Relaxed structures from a DFT study of the reaction S-H* + SiMe3(NMe2) → S-SiMe3* + HNMe2 (first ligand exchange) on zinc-blende ZnS(110), with one H2S for each top Zn, a third of them split into SH and H

They can include metastable forms and reference structures, such as a clean host or a free molecule. Learned potentials proposed many of the starting structures, and made any amorphous part.

A slab (C5H27NS36SiZn30), relaxed in r2SCAN+rVV10 with the first 24 atoms held:
100
Lattice="11.3905 0 0 0 10.7391 0 0 0 30" pbc="T T F"
S 1.895 3.932 6.009
S 5.694 3.935 6.002
S 9.492 3.94 6
S 1.895 9.301 6.009
S 5.688 9.309 6
S 9.487 9.304 6.002
Zn 0.001 4.998 6.58
Zn 3.793 4.993 6.576
Zn 7.592 4.996 6.572
Zn 3.789 10.368 6.58
Zn 7.589 10.366 6.572
Zn 11.387 10.363 6.576
Zn 5.689 2.686 7.943
Zn 9.492 2.686 7.937
Zn 5.689 8.055 7.937
Zn 9.491 8.056 7.943
Zn 1.89 2.691 7.958
Zn 1.901 8.06 7.958
S 3.791 1.343 8.073
S 7.591 1.341 8.067
S 11.386 1.336 8.069
S -0.001 6.712 8.073
S 3.794 6.706 8.069
S 7.59 6.71 8.067
S 1.897 3.992 9.935
S 5.703 4.01 9.898
S 9.494 3.988 9.927
S 1.879 9.388 9.908
S 5.69 9.376 9.911
S 9.488 9.365 9.92
Zn 11.361 0.005 9.988
Zn 3.787 5.347 9.98
Zn 11.389 5.347 9.978
Zn 7.614 5.353 9.964
Zn 3.795 10.722 9.977
Zn 7.595 10.724 9.979
Zn 5.69 2.611 11.735
S 7.583 6.732 11.817
Zn 1.9 8.002 11.753
S 3.785 1.331 11.855
S 7.603 1.311 11.885
S 11.376 1.339 11.869
Zn 1.886 2.713 11.895
Zn 9.479 2.716 11.892
S 0 6.679 11.879
S 3.804 6.712 11.853
Zn 5.687 8.11 11.863
Zn 9.511 8.072 11.858
S 5.607 4.149 13.56
Zn 7.667 5.352 13.641
S 1.972 9.528 13.579
Zn 11.335 5.168 13.655
Zn 7.684 10.546 13.672
Zn 4.026 0.088 13.813
S 1.858 3.94 13.841
Zn 3.555 5.466 13.8
S 9.539 9.213 13.845
S 5.753 9.313 13.825
Zn 11.256 10.715 13.75
S 9.411 3.943 13.853
H 5.503 3.281 14.598
H 2.06 8.686 14.63
H 6.837 7.822 14.987
H 0.619 2.24 15.144
H 8.344 2.303 15.125
H 3.259 2.332 15.202
H 10.784 7.674 15.167
H 4.247 7.759 15.214
S 11.247 1.243 15.648
H 6.491 1.61 15.606
S 7.387 6.728 15.637
S 7.789 1.196 15.709
S 4.105 1.394 15.683
S 11.293 6.541 15.743
S 3.611 6.691 15.745
H 1.222 6.906 15.667
H 6.136 6.282 15.938
H 1.885 3.791 16.662
H 0.898 1.157 17.356
H 10.305 3.274 17.535
C 2.192 3.868 17.709
H 3.211 3.483 17.781
H 2.224 4.933 17.959
H 3.169 1.129 18.281
H 2.369 10.3 18.278
N 1.062 1.206 18.42
C 10.637 3.562 18.536
H 10.387 0.826 18.589
H 10.594 4.653 18.592
C 2.36 0.555 18.726
H 0.026 10.127 18.65
Si 0.995 3.023 18.827
C 11.32 0.424 18.975
H 9.932 3.162 19.267
H 2.48 0.475 19.807
H 11.335 0.469 20.064
C 1.484 3.13 20.623
H 2.525 2.847 20.784
H 1.375 4.166 20.954
H 0.854 2.517 21.271

A slab (C5H27NS36SiZn30), relaxed in r2SCAN+rVV10 with the first 24 atoms held:
100
Lattice="11.3905 0 0 0 10.7391 0 0 0 30" pbc="T T F"
S 1.895 3.932 6.009
S 5.694 3.935 6.002
S 9.492 3.94 6
S 1.895 9.301 6.009
S 5.688 9.309 6
S 9.487 9.304 6.002
Zn 0.001 4.998 6.58
Zn 3.793 4.993 6.576
Zn 7.592 4.996 6.572
Zn 3.789 10.368 6.58
Zn 7.589 10.366 6.572
Zn 11.387 10.363 6.576
Zn 5.689 2.686 7.943
Zn 9.492 2.686 7.937
Zn 5.689 8.055 7.937
Zn 9.491 8.056 7.943
Zn 1.89 2.691 7.958
Zn 1.901 8.06 7.958
S 3.791 1.343 8.073
S 7.591 1.341 8.067
S 11.386 1.336 8.069
S -0.001 6.712 8.073
S 3.794 6.706 8.069
S 7.59 6.71 8.067
S 1.892 4 9.925
S 5.709 4.013 9.904
S 9.491 3.996 9.919
S 1.881 9.385 9.904
S 5.692 9.365 9.913
S 9.486 9.361 9.932
Zn 11.361 -0.001 9.988
Zn 3.791 5.342 9.975
Zn 7.614 5.37 9.98
Zn 11.382 5.352 9.981
Zn 3.801 10.715 9.973
Zn 7.592 10.719 9.973
Zn 5.683 2.619 11.745
Zn 1.902 7.958 11.719
S 3.778 1.337 11.837
S 7.601 1.329 11.861
S 11.383 1.353 11.866
Zn 1.894 2.74 11.892
Zn 9.479 2.727 11.874
S 3.813 6.687 11.852
S 7.594 6.723 11.859
S 11.373 6.68 11.881
Zn 5.686 8.098 11.873
Zn 9.507 8.094 11.895
S 1.962 9.474 13.543
S 5.61 4.118 13.604
Zn 11.37 5.189 13.679
Zn 7.662 5.326 13.687
Zn 7.654 10.585 13.65
Zn 11.31 10.705 13.707
Zn 3.991 0.077 13.778
S 1.86 3.921 13.847
S 9.442 3.93 13.845
Zn 3.543 5.454 13.825
S 5.742 9.34 13.806
S 9.537 9.29 13.872
H 2.073 8.629 14.596
H 5.543 3.288 14.67
H 6.878 7.798 15.005
H 8.436 2.34 15.055
H 0.392 2.422 15.149
H 4.262 7.798 15.09
H 10.817 7.657 15.192
S 7.695 1.329 15.637
S 3.747 1.37 15.634
S 0.275 1.204 15.736
S 7.4 6.712 15.669
S 3.604 6.776 15.681
H 1.223 6.881 15.708
H 1.699 1.111 15.779
S 11.294 6.511 15.752
H 6.148 6.291 15.991
H 8.791 0.778 16.192
H 4.18 0.42 16.486
H 5.096 4.431 16.892
H 2.067 3.918 16.967
H 5.656 2.912 17.589
C 5.526 3.978 17.79
H 2.195 5.424 17.899
C 1.947 4.363 17.97
H 6.516 4.415 17.957
H 0.886 4.286 18.24
H 2.498 1.722 18.273
H 4.029 6.678 18.69
N 2.769 3.716 18.974
C 2.384 2.336 19.181
Si 4.384 4.277 19.255
H 1.33 2.278 19.481
C 4.335 6.117 19.575
H 5.332 6.472 19.852
H 2.978 1.883 19.974
H 3.652 6.361 20.391
H 5.254 2.32 20.544
C 5.072 3.378 20.742
H 6.029 3.822 21.027
H 4.403 3.452 21.602

A slab (C5H27NS36SiZn30), relaxed in r2SCAN+rVV10 with the first 24 atoms held:
100
Lattice="11.3905 0 0 0 10.7391 0 0 0 30" pbc="T T F"
S 1.895 3.932 6.009
S 5.694 3.935 6.002
S 9.492 3.94 6
S 1.895 9.301 6.009
S 5.688 9.309 6
S 9.487 9.304 6.002
Zn 0.001 4.998 6.58
Zn 3.793 4.993 6.576
Zn 7.592 4.996 6.572
Zn 3.789 10.368 6.58
Zn 7.589 10.366 6.572
Zn 11.387 10.363 6.576
Zn 5.689 2.686 7.943
Zn 9.492 2.686 7.937
Zn 5.689 8.055 7.937
Zn 9.491 8.056 7.943
Zn 1.89 2.691 7.958
Zn 1.901 8.06 7.958
S 3.791 1.343 8.073
S 7.591 1.341 8.067
S 11.386 1.336 8.069
S -0.001 6.712 8.073
S 3.794 6.706 8.069
S 7.59 6.71 8.067
S 1.892 4.002 9.925
S 5.709 4.015 9.901
S 9.491 3.995 9.922
S 1.878 9.384 9.908
S 5.691 9.366 9.911
S 9.489 9.359 9.932
Zn 11.359 0 9.984
Zn 3.789 5.343 9.974
Zn 7.617 5.369 9.978
Zn 11.382 5.356 9.988
Zn 3.798 10.714 9.971
Zn 7.593 10.717 9.973
Zn 5.69 2.618 11.739
Zn 1.892 7.958 11.726
S 3.781 1.341 11.832
S 7.598 6.733 11.849
S 7.601 1.321 11.865
S 11.381 1.366 11.852
Zn 9.468 2.735 11.887
Zn 1.898 2.751 11.896
S 3.803 6.688 11.851
S 11.377 6.662 11.905
Zn 5.682 8.091 11.863
Zn 9.521 8.087 11.894
S 5.602 4.146 13.573
S 1.968 9.493 13.55
Zn 11.355 5.137 13.704
Zn 7.668 5.336 13.673
Zn 7.655 10.571 13.651
Zn 11.305 10.709 13.668
Zn 4.007 0.081 13.764
Zn 3.51 5.438 13.813
S 5.741 9.326 13.8
S 1.853 3.883 13.873
S 9.411 3.912 13.866
S 9.55 9.29 13.871
H 5.546 3.33 14.646
H 2.061 8.649 14.605
H 6.891 7.806 15.007
H 4.263 7.777 15.072
H 8.181 2.323 15.169
H 10.814 7.634 15.18
S 3.862 1.391 15.631
S 7.688 1.17 15.715
S 0.237 1.293 15.688
H 1.629 1.347 15.672
H 6.374 1.536 15.659
S 7.398 6.712 15.668
S 3.603 6.761 15.672
H 1.22 6.865 15.698
S 11.291 6.498 15.76
H 6.137 6.302 15.971
H 0.221 0.226 16.511
H 4.163 0.392 16.483
H 5.154 4.376 16.902
H 2.06 3.981 16.971
H 5.72 2.893 17.675
C 5.575 3.965 17.825
H 2.208 5.467 17.93
C 1.958 4.406 17.984
H 6.557 4.42 17.992
H 2.486 1.763 18.226
H 0.9 4.326 18.268
H 4.08 6.689 18.656
N 2.792 3.737 18.963
C 2.402 2.356 19.152
Si 4.404 4.293 19.261
H 1.356 2.299 19.482
C 4.359 6.137 19.556
H 3.016 1.879 19.916
H 5.35 6.489 19.856
H 3.655 6.397 20.351
H 5.24 2.348 20.591
C 5.065 3.41 20.77
H 6.024 3.849 21.059
H 4.387 3.504 21.621

A slab (C5H27NS36SiZn30), relaxed in r2SCAN+rVV10 with the first 24 atoms held:
100
Lattice="11.3905 0 0 0 10.7391 0 0 0 30" pbc="T T F"
S 1.895 3.932 6.009
S 5.694 3.935 6.002
S 9.492 3.94 6
S 1.895 9.301 6.009
S 5.688 9.309 6
S 9.487 9.304 6.002
Zn 0.001 4.998 6.58
Zn 3.793 4.993 6.576
Zn 7.592 4.996 6.572
Zn 3.789 10.368 6.58
Zn 7.589 10.366 6.572
Zn 11.387 10.363 6.576
Zn 5.69 2.686 7.943
Zn 9.492 2.686 7.937
Zn 5.688 8.055 7.937
Zn 9.491 8.056 7.943
Zn 1.89 2.691 7.958
Zn 1.901 8.06 7.958
S 3.791 1.343 8.074
S 7.591 1.341 8.067
S 11.386 1.336 8.069
S -0.001 6.712 8.073
S 3.794 6.706 8.069
S 7.59 6.71 8.067
S 1.895 4.003 9.923
S 5.708 4.015 9.901
S 9.49 3.997 9.921
S 1.881 9.38 9.911
S 5.69 9.364 9.915
S 9.487 9.358 9.929
Zn 3.791 5.348 9.979
Zn 7.615 5.369 9.977
Zn 11.383 5.355 9.986
Zn 3.799 10.715 9.975
Zn 7.592 10.717 9.974
Zn 11.36 10.732 9.975
Zn 5.689 2.615 11.736
Zn 1.895 7.958 11.732
S 3.782 1.336 11.843
S 11.382 1.365 11.831
S 7.592 6.734 11.848
S 7.601 1.319 11.868
Zn 1.897 2.747 11.89
Zn 9.47 2.731 11.882
S 3.804 6.687 11.863
S 11.378 6.664 11.901
Zn 5.679 8.098 11.875
Zn 9.518 8.083 11.886
S 5.604 4.14 13.569
S 1.979 9.499 13.556
Zn 11.309 10.704 13.645
Zn 11.357 5.141 13.702
Zn 7.669 5.336 13.668
Zn 7.653 10.568 13.654
Zn 4.017 0.1 13.793
Zn 3.517 5.433 13.825
S 5.74 9.327 13.818
S 1.852 3.883 13.865
S 9.414 3.915 13.86
S 9.551 9.289 13.858
H 5.538 3.315 14.635
H 2.04 8.669 14.621
H 6.887 7.793 15.02
H 4.237 7.743 15.146
H 10.868 7.676 15.118
H 8.203 2.326 15.151
S 0.177 1.348 15.589
S 7.717 1.179 15.721
H 1.555 1.366 15.682
S 3.887 1.403 15.671
H 6.401 1.541 15.678
S 11.304 6.541 15.731
S 3.615 6.694 15.727
S 7.392 6.692 15.672
H 1.25 6.857 15.688
H 6.122 6.283 15.957
H 0.045 0.377 16.512
H 4.21 0.395 16.505
H 1.697 3.897 16.883
H 9.97 3.594 17.078
C 1.686 4.208 17.932
H 1.582 5.297 17.958
C 10.031 3.905 18.125
H 9.92 4.992 18.154
H 2.667 3.98 18.355
H 1.784 0.118 18.469
H 2.539 1.703 18.628
H 9.178 3.481 18.659
H 10.785 10.624 18.719
N 0.45 1.701 18.828
Si 0.282 3.434 18.888
C 1.741 1.071 19.016
H 9.791 1.307 19.048
C 10.756 0.845 19.256
H 1.957 0.844 20.072
H 10.796 0.604 20.33
C 0.325 4.07 20.652
H 0.22 5.157 20.687
H 1.268 3.814 21.143
H 10.906 3.642 21.25

A slab (H12S36Zn30), relaxed in r2SCAN+rVV10 with the first 24 atoms held:
78
Lattice="11.3905 0 0 0 10.7391 0 0 0 30" pbc="T T F"
S 1.895 3.932 6.009
S 5.694 3.935 6.002
S 9.492 3.94 6
S 1.895 9.301 6.009
S 5.688 9.309 6
S 9.487 9.304 6.002
Zn 0.001 4.998 6.58
Zn 3.793 4.993 6.576
Zn 7.592 4.996 6.572
Zn 3.789 10.368 6.58
Zn 7.589 10.366 6.572
Zn 11.387 10.363 6.576
Zn 5.689 2.686 7.943
Zn 9.492 2.686 7.937
Zn 5.689 8.055 7.937
Zn 9.491 8.056 7.943
Zn 1.89 2.691 7.958
Zn 1.901 8.06 7.958
S 3.791 1.343 8.073
S 7.591 1.341 8.067
S 11.386 1.336 8.069
S -0.001 6.712 8.073
S 3.794 6.706 8.069
S 7.59 6.71 8.067
S 1.894 4.002 9.922
S 5.707 4.013 9.902
S 9.492 3.994 9.921
S 1.882 9.386 9.909
S 5.691 9.366 9.912
S 9.485 9.362 9.926
Zn 3.791 5.347 9.978
Zn 7.616 5.366 9.976
Zn 11.383 5.355 9.983
Zn 3.801 10.718 9.978
Zn 7.591 10.72 9.976
Zn 11.36 10.735 9.981
Zn 5.688 2.612 11.738
Zn 1.899 7.978 11.738
S 11.38 1.357 11.849
S 7.598 6.725 11.849
S 3.781 1.332 11.853
S 7.6 1.316 11.873
Zn 1.895 2.733 11.88
Zn 9.468 2.726 11.88
S 3.803 6.694 11.856
S 11.378 6.684 11.883
Zn 5.687 8.092 11.865
Zn 9.512 8.095 11.887
S 5.607 4.136 13.573
S 1.972 9.506 13.572
Zn 11.342 5.186 13.678
Zn 7.676 5.328 13.674
Zn 7.655 10.564 13.668
Zn 11.299 10.713 13.686
Zn 4.026 0.093 13.808
S 1.851 3.928 13.829
Zn 3.55 5.46 13.828
S 5.744 9.313 13.806
S 9.431 3.911 13.858
S 9.551 9.282 13.864
H 5.523 3.304 14.634
H 2.047 8.658 14.623
H 0.715 2.447 14.996
H 6.875 7.788 15.004
H 8.181 2.306 15.169
H 10.825 7.66 15.195
H 4.249 7.757 15.166
S 7.692 1.161 15.727
S 0.193 1.353 15.657
S 3.954 1.367 15.698
H 6.372 1.52 15.656
S 11.292 6.506 15.748
S 3.613 6.707 15.729
S 7.398 6.699 15.664
H 1.226 6.86 15.71
H 1.465 0.955 15.945
H 6.139 6.277 15.967
H 4.391 0.374 16.495

A slab (C3H20S36SiZn30), relaxed in r2SCAN+rVV10 with the first 24 atoms held:
90
Lattice="11.3905 0 0 0 10.7391 0 0 0 30" pbc="T T F"
S 1.895 3.932 6.009
S 5.694 3.935 6.002
S 9.492 3.94 6
S 1.895 9.301 6.009
S 5.688 9.309 6
S 9.487 9.304 6.002
Zn 0.001 4.998 6.58
Zn 3.793 4.993 6.576
Zn 7.592 4.996 6.572
Zn 3.789 10.368 6.58
Zn 7.589 10.366 6.572
Zn 11.387 10.363 6.576
Zn 5.689 2.686 7.943
Zn 9.492 2.686 7.937
Zn 5.689 8.055 7.937
Zn 9.491 8.056 7.943
Zn 1.89 2.691 7.958
Zn 1.901 8.06 7.958
S 3.791 1.343 8.073
S 7.591 1.341 8.067
S 11.386 1.336 8.069
S -0.001 6.712 8.073
S 3.794 6.706 8.069
S 7.59 6.71 8.067
S 1.892 4.004 9.925
S 5.701 4.016 9.897
S 9.492 4.002 9.916
S 1.883 9.38 9.917
S 5.695 9.364 9.912
S 9.492 9.355 9.929
Zn 3.786 5.353 9.983
Zn 7.61 5.366 9.977
Zn 11.385 5.362 9.988
Zn 3.801 10.711 9.974
Zn 7.6 10.712 9.97
Zn 11.364 10.733 9.978
Zn 5.691 2.594 11.715
S 3.778 1.324 11.848
S 11.386 1.359 11.844
Zn 1.893 7.985 11.762
S 7.612 1.323 11.855
Zn 1.905 2.736 11.881
Zn 9.482 2.728 11.865
S 3.798 6.697 11.867
S 7.59 6.719 11.853
S 11.377 6.684 11.893
Zn 5.681 8.094 11.871
Zn 9.499 8.09 11.897
S 5.646 4.102 13.548
S 1.958 9.512 13.606
Zn 7.636 10.571 13.643
Zn 0.001 5.191 13.698
Zn 7.677 5.352 13.702
Zn 11.275 10.672 13.65
Zn 4.019 0.105 13.817
S 1.891 3.921 13.841
S 9.458 3.94 13.839
Zn 3.608 5.429 13.824
S 5.728 9.327 13.801
S 9.511 9.281 13.868
H 5.544 3.281 14.616
H 1.906 8.675 14.664
H 7.05 7.809 15.033
H 1.067 2.169 15.108
H 7.974 2.359 15.132
H 4.343 7.748 15.099
H 10.516 2.212 15.155
S 0.082 1.355 15.615
S 0.147 6.716 15.613
H 10.297 7.253 15.581
S 7.603 1.186 15.706
S 3.983 1.431 15.674
H 6.235 1.442 15.654
S 3.911 6.636 15.737
S 7.349 6.649 15.685
H 5.941 6.412 15.828
H 4.285 0.427 16.517
H 9.787 3.94 16.662
H 1.719 4.002 16.807
Si 11.378 5.632 17.538
C 9.858 4.563 17.555
H 8.951 5.167 17.619
C 1.554 4.649 17.671
H 2.42 5.306 17.768
H 9.89 3.905 18.428
H 1.5 4.015 18.561
H 10.378 7.582 18.694
C 11.269 6.967 18.831
H 0.754 7.618 18.796
H 11.218 6.52 19.828

A slab (C3H20S36SiZn30), relaxed in r2SCAN+rVV10 with the first 24 atoms held:
90
Lattice="11.3905 0 0 0 10.7391 0 0 0 30" pbc="T T F"
S 1.895 3.932 6.009
S 5.694 3.935 6.002
S 9.492 3.94 6
S 1.895 9.301 6.009
S 5.688 9.309 6
S 9.487 9.304 6.002
Zn 0.001 4.998 6.58
Zn 3.793 4.993 6.576
Zn 7.592 4.996 6.572
Zn 3.789 10.368 6.58
Zn 7.589 10.366 6.572
Zn 11.387 10.363 6.576
Zn 5.689 2.686 7.943
Zn 9.492 2.686 7.937
Zn 5.689 8.055 7.937
Zn 9.491 8.056 7.943
Zn 1.89 2.691 7.958
Zn 1.901 8.06 7.958
S 3.791 1.343 8.073
S 7.591 1.341 8.067
S 11.386 1.336 8.069
S -0.001 6.712 8.073
S 3.794 6.706 8.069
S 7.59 6.71 8.067
S 1.892 4.001 9.926
S 5.704 4.014 9.896
S 9.491 3.999 9.918
S 1.879 9.381 9.913
S 5.692 9.367 9.911
S 9.493 9.358 9.931
Zn 11.363 0 9.984
Zn 3.788 5.347 9.978
Zn 7.612 5.368 9.977
Zn 11.382 5.357 9.987
Zn 3.798 10.712 9.974
Zn 7.599 10.713 9.97
Zn 5.688 2.595 11.716
Zn 1.891 7.961 11.737
S 7.589 6.734 11.844
S 3.777 1.322 11.851
S 7.61 1.325 11.855
S 11.385 1.366 11.854
Zn 1.907 2.741 11.891
Zn 9.476 2.74 11.88
S 3.806 6.694 11.857
S 11.372 6.671 11.898
Zn 5.68 8.105 11.874
Zn 9.507 8.09 11.896
S 5.634 4.116 13.539
S 1.971 9.478 13.573
Zn 7.649 10.574 13.636
Zn 11.298 10.658 13.629
Zn 11.364 5.176 13.713
Zn 7.677 5.349 13.676
Zn 4.01 0.095 13.818
Zn 3.572 5.441 13.816
S 5.736 9.338 13.809
S 1.87 3.917 13.851
S 9.435 3.932 13.853
S 9.523 9.284 13.871
H 5.578 3.292 14.606
H 1.928 8.642 14.634
H 6.994 7.817 15.022
H 8.153 2.34 15.141
H 3.369 2.434 15.124
H 4.328 7.745 15.111
S 0.109 6.698 15.637
H 10.229 7.157 15.626
S 0.223 1.201 15.704
H 1.608 1.187 15.741
S 7.703 1.185 15.715
S 3.893 1.342 15.728
H 6.379 1.524 15.715
S 3.846 6.646 15.732
S 7.332 6.661 15.669
H 5.953 6.389 15.834
H 0.133 0.105 16.483
H 9.936 3.732 16.671
H 1.736 3.988 16.752
H 8.958 4.996 17.43
C 9.89 4.433 17.505
Si 11.373 5.55 17.528
C 1.567 4.594 17.645
H 2.426 5.252 17.777
H 9.865 3.859 18.436
H 1.515 3.919 18.504
H 10.327 7.454 18.719
H 0.702 7.512 18.848
C 11.226 6.849 18.854
H 11.165 6.377 19.838

A slab (C3H20S36SiZn30), relaxed in r2SCAN+rVV10 with the first 24 atoms held:
90
Lattice="11.3905 0 0 0 10.7391 0 0 0 30" pbc="T T F"
S 1.895 3.932 6.009
S 5.694 3.935 6.002
S 9.492 3.94 6
S 1.895 9.301 6.009
S 5.688 9.309 6
S 9.487 9.304 6.002
Zn 0.001 4.998 6.58
Zn 3.793 4.993 6.576
Zn 7.592 4.996 6.572
Zn 3.789 10.368 6.58
Zn 7.589 10.366 6.572
Zn 11.387 10.363 6.576
Zn 5.689 2.686 7.943
Zn 9.492 2.686 7.937
Zn 5.689 8.055 7.937
Zn 9.491 8.056 7.943
Zn 1.89 2.691 7.958
Zn 1.901 8.06 7.958
S 3.791 1.343 8.073
S 7.591 1.341 8.067
S 11.386 1.336 8.069
S -0.001 6.712 8.073
S 3.794 6.706 8.069
S 7.59 6.71 8.067
S 1.896 4.007 9.919
S 5.706 4.022 9.893
S 9.493 3.997 9.92
S 1.881 9.376 9.918
S 5.688 9.361 9.914
S 9.487 9.362 9.926
Zn 3.791 5.357 9.989
Zn 7.617 5.369 9.975
Zn 11.383 5.356 9.984
Zn 3.799 10.712 9.974
Zn 7.589 10.715 9.973
Zn 11.362 10.733 9.98
Zn 5.687 2.615 11.717
Zn 1.905 7.953 11.743
S 3.786 1.331 11.843
S 11.38 1.365 11.844
S 7.594 6.737 11.838
S 7.603 1.33 11.857
Zn 1.904 2.731 11.867
Zn 9.468 2.74 11.887
S 3.808 6.674 11.894
S 11.377 6.669 11.895
Zn 5.678 8.102 11.883
Zn 9.515 8.089 11.883
S 5.611 4.131 13.565
S 1.99 9.494 13.563
Zn 7.641 10.577 13.639
Zn 11.318 10.69 13.643
Zn 11.33 5.155 13.69
Zn 7.667 5.358 13.671
Zn 4.032 0.089 13.803
S 1.827 3.884 13.834
S 5.748 9.328 13.812
S 9.402 3.921 13.866
Zn 3.527 5.4 13.861
S 9.548 9.3 13.853
H 5.605 3.261 14.596
H 2.084 8.685 14.642
H 6.997 7.882 14.961
H 3.377 2.418 15.111
H 10.883 7.7 15.096
H 8.151 2.326 15.18
S 7.321 6.73 15.637
S 0.216 1.246 15.698
H 1.597 1.201 15.749
S 7.703 1.158 15.728
S 3.901 1.328 15.715
H 6.378 1.492 15.731
S 11.289 6.556 15.715
S 3.614 6.749 15.704
H 1.248 6.833 15.682
H 5.975 6.487 15.766
H 0.091 0.171 16.501
H 1.912 3.846 16.633
H 5.207 3.829 16.823
Si 3.523 5.545 17.492
C 2.035 4.416 17.555
C 5.073 4.509 17.666
H 1.111 4.969 17.739
H 5.97 5.122 17.771
H 2.161 3.704 18.376
H 4.989 3.888 18.563
H 2.539 7.381 18.834
C 3.442 6.77 18.899
H 4.302 7.442 18.888
H 3.427 6.251 19.861

A slab (C3H20S36SiZn30), relaxed in r2SCAN+rVV10 with the first 24 atoms held:
90
Lattice="11.3905 0 0 0 10.7391 0 0 0 30" pbc="T T F"
S 1.895 3.932 6.009
S 5.694 3.935 6.002
S 9.492 3.94 6
S 1.895 9.301 6.009
S 5.688 9.309 6
S 9.487 9.304 6.002
Zn 0.001 4.998 6.58
Zn 3.793 4.993 6.576
Zn 7.592 4.996 6.572
Zn 3.789 10.368 6.58
Zn 7.589 10.366 6.572
Zn 11.387 10.363 6.576
Zn 5.69 2.686 7.943
Zn 9.492 2.686 7.937
Zn 5.688 8.055 7.937
Zn 9.491 8.056 7.943
Zn 1.89 2.691 7.958
Zn 1.901 8.06 7.958
S 3.791 1.343 8.074
S 7.591 1.341 8.067
S 11.386 1.336 8.069
S -0.001 6.712 8.073
S 3.794 6.706 8.069
S 7.59 6.71 8.067
S 1.895 4.005 9.92
S 5.706 4.022 9.897
S 9.491 3.993 9.921
S 1.885 9.378 9.915
S 5.689 9.359 9.919
S 9.486 9.365 9.925
Zn 3.788 5.355 9.987
Zn 7.617 5.367 9.972
Zn 11.382 5.353 9.984
Zn 3.804 10.715 9.975
Zn 7.585 10.719 9.976
Zn 11.365 10.731 9.978
Zn 5.689 2.637 11.738
Zn 1.899 7.949 11.734
S 3.792 1.342 11.838
S 11.385 1.362 11.84
S 7.594 6.737 11.835
S 7.594 1.329 11.866
Zn 1.904 2.739 11.877
Zn 9.472 2.728 11.884
S 3.802 6.672 11.887
S 11.376 6.661 11.898
Zn 5.671 8.095 11.885
Zn 9.518 8.082 11.871
S 5.617 4.167 13.59
S 1.976 9.491 13.555
Zn 7.613 10.564 13.638
Zn 11.365 5.135 13.699
Zn 7.699 5.341 13.654
Zn 11.329 10.72 13.663
Zn 4.015 0.068 13.768
S 5.728 9.307 13.829
S 9.546 9.322 13.834
S 1.85 3.858 13.856
S 9.425 3.904 13.864
Zn 3.511 5.413 13.866
H 5.599 3.308 14.627
H 2.098 8.677 14.631
H 6.515 7.57 15.126
H 8.462 7.658 15.145
H 11.039 7.707 15.057
H 8.162 2.319 15.168
S 3.852 1.374 15.648
S 7.528 6.773 15.605
S 7.682 1.165 15.719
S 0.244 1.28 15.689
H 1.64 1.323 15.681
H 6.365 1.522 15.686
S 11.352 6.556 15.701
H 1.354 6.762 15.683
S 3.513 6.825 15.662
H 0.216 0.199 16.495
H 4.15 0.361 16.484
H 1.968 3.872 16.71
H 5.128 3.855 16.761
C 5.114 4.616 17.544
H 6.012 5.23 17.46
Si 3.55 5.636 17.46
C 2.084 4.486 17.606
H 1.149 5.02 17.783
H 2.244 3.811 18.453
H 5.154 4.09 18.503
H 2.627 7.49 18.826
H 4.392 7.539 18.811
C 3.529 6.874 18.861
H 3.549 6.363 19.828

A slab (C3H20S36SiZn30), relaxed in r2SCAN+rVV10 with the first 24 atoms held:
90
Lattice="11.3905 0 0 0 10.7391 0 0 0 30" pbc="T T F"
S 1.895 3.932 6.009
S 5.694 3.935 6.002
S 9.492 3.94 6
S 1.895 9.301 6.009
S 5.688 9.309 6
S 9.487 9.304 6.002
Zn 0.001 4.998 6.58
Zn 3.793 4.993 6.576
Zn 7.592 4.996 6.572
Zn 3.789 10.368 6.58
Zn 7.589 10.366 6.572
Zn 11.387 10.363 6.576
Zn 5.689 2.686 7.943
Zn 9.492 2.686 7.937
Zn 5.689 8.055 7.937
Zn 9.491 8.056 7.943
Zn 1.89 2.691 7.958
Zn 1.901 8.06 7.958
S 3.791 1.343 8.073
S 7.591 1.341 8.067
S 11.386 1.336 8.069
S -0.001 6.712 8.073
S 3.794 6.706 8.069
S 7.59 6.71 8.067
S 1.891 4.047 9.919
S 5.699 4.031 9.872
S 9.5 4.001 9.916
S 9.481 9.347 9.912
S 1.877 9.381 9.918
S 5.705 9.362 9.9
Zn 3.818 5.379 10.002
Zn 7.616 5.359 9.971
Zn 11.351 5.388 10.019
Zn 3.815 10.69 9.966
Zn 7.598 10.738 9.999
Zn 11.342 10.725 9.997
Zn 1.865 2.423 11.485
Zn 5.706 2.694 11.737
S 3.817 1.36 11.821
S 7.614 1.402 11.847
Zn 1.885 7.994 11.781
Zn 9.513 7.994 11.82
S 11.346 1.333 11.903
Zn 9.496 2.803 11.923
S 3.785 6.686 11.899
S 7.574 6.676 11.852
Zn 5.695 8.081 11.857
S 0.028 6.612 11.981
S 5.562 4.161 13.597
S 1.952 9.533 13.554
Zn 7.66 5.321 13.731
S 9.473 9.298 13.67
S 5.768 9.414 13.69
Zn 7.656 10.675 13.66
Zn 3.981 0.08 13.777
S 9.46 3.958 13.902
Zn 11.247 10.728 13.871
Zn 11.296 5.34 14.027
Zn 3.63 5.683 14.015
H 5.463 3.221 14.575
H 2.163 8.725 14.622
S 1.897 4.299 14.728
H 10.127 7.925 14.933
H 4.596 8.138 14.915
H 8.327 2.305 15.22
H 7.459 7.801 15.166
H 0.693 1.868 15.543
S 4.037 1.409 15.591
H 6.454 1.584 15.604
S 7.757 1.174 15.723
S 10.756 6.946 15.742
S 3.969 7.198 15.676
H 0.536 7.609 15.744
S 11.142 0.959 15.844
S 7.365 6.587 15.756
H 5.941 6.682 15.782
H 4.489 0.443 16.411
H 4.75 4.33 16.368
Si 2.278 4.372 16.954
C 4.132 4.328 17.263
H 1.9 6.84 17.413
H 1.849 1.972 17.526
C 1.484 2.948 17.838
H 0.396 2.953 17.766
H 4.37 3.417 17.817
C 1.59 5.88 17.817
H 4.416 5.194 17.863
H 0.505 5.85 17.912
H 2.001 5.81 18.831
H 1.749 3.094 18.892
